Relaxed point defects in Gd2Mo3O12 (Pba2)

Each is one defect in a periodic cell, named by the atoms that it adds and removes. Nearby atoms may have rearranged, and its site needn't be the most stable one. Unless it was free, the lattice is the bulk crystal's, which may come from another functional.

One interstitial Li atom (Gd8LiMo12O48, net moment 0.8 μB), relaxed in r2SCAN with the lattice free:
69
Lattice="10.3298 0.0359 0.011 -10.3655 -10.3956 0.001 -20.671 -0.0593 -10.7667" pbc="T T T"
Gd -25.778 -7.236 -10.757
Gd -20.573 -8.474 -10.73
Gd -15.6 -3.277 -10.738
Gd -20.826 -2.053 -10.684
O -24.76 -9.329 -10.458
O -21.865 -4.106 -10.481
O -22.319 -7.034 -10.384
O -19.543 -6.385 -10.437
O -16.612 -1.181 -10.414
O -22.037 -10.347 -10.263
O -27.567 -8.689 -10.319
O -16.872 -5.287 -10.26
O -24.522 -5.227 -10.275
O -19.069 -3.477 -10.335
O -13.801 -1.831 -10.319
O -19.338 -0.174 -10.248
Mo -22.798 -5.437 -9.782
Mo -18.585 -5.076 -9.752
Mo -13.393 -0.205 -9.77
Mo -27.991 -10.301 -9.749
O -20.402 -8.438 -8.41
O -15.303 -7.247 -8.42
O -15.757 -3.255 -8.418
O -10.661 -2.018 -8.364
O -17.54 -10.239 -7.988
O -12.314 -5.437 -8.019
O -18.718 -5.059 -8.003
O -13.525 -0.216 -8.019
Mo -20.736 -8.309 -6.686
Mo -15.585 -7.366 -6.69
Mo -15.464 -3.122 -6.69
Mo -10.309 -2.165 -6.64
O -12.06 -8.763 -6.329
O -17.23 -6.87 -6.305
O -13.812 -3.603 -6.315
O -8.644 -1.703 -6.306
O -15.455 -9.088 -6.177
O -5.27 -1.361 -6.185
O -10.266 -6.559 -6.145
O -10.449 -3.888 -6.136
O -14.366 -6.409 -5.853
O -19.571 -9.293 -5.799
O -6.343 -4.039 -5.826
Gd -17.486 -10.352 -5.702
Gd -12.307 -5.323 -5.689
Gd -8.407 -5.124 -5.658
O -11.472 -1.194 -5.718
Gd -3.239 -0.1 -5.733
O -3.501 -1.567 -3.965
O -13.615 -9.183 -3.872
O -6.928 -8.856 -3.944
O -12.085 -6.796 -3.896
O -8.623 -3.649 -3.877
O -8.453 -6.454 -3.81
O -1.935 -3.928 -3.822
O -7.102 -1.269 -3.835
Mo -12.789 -8.02 -2.853
Mo -2.714 -2.678 -2.864
Mo -7.669 -7.703 -2.845
Mo 2.407 -2.401 -2.807
Li -0.371 -0.291 -2.53
O -11.497 -8.918 -1.974
O -1.52 -1.759 -1.884
O 1.09 -1.554 -1.921
O -8.842 -8.537 -1.81
O -6.418 -6.976 -1.845
O -3.924 -3.419 -1.832
O -3.593 -7.237 -1.733
O 3.55 -3.15 -1.704
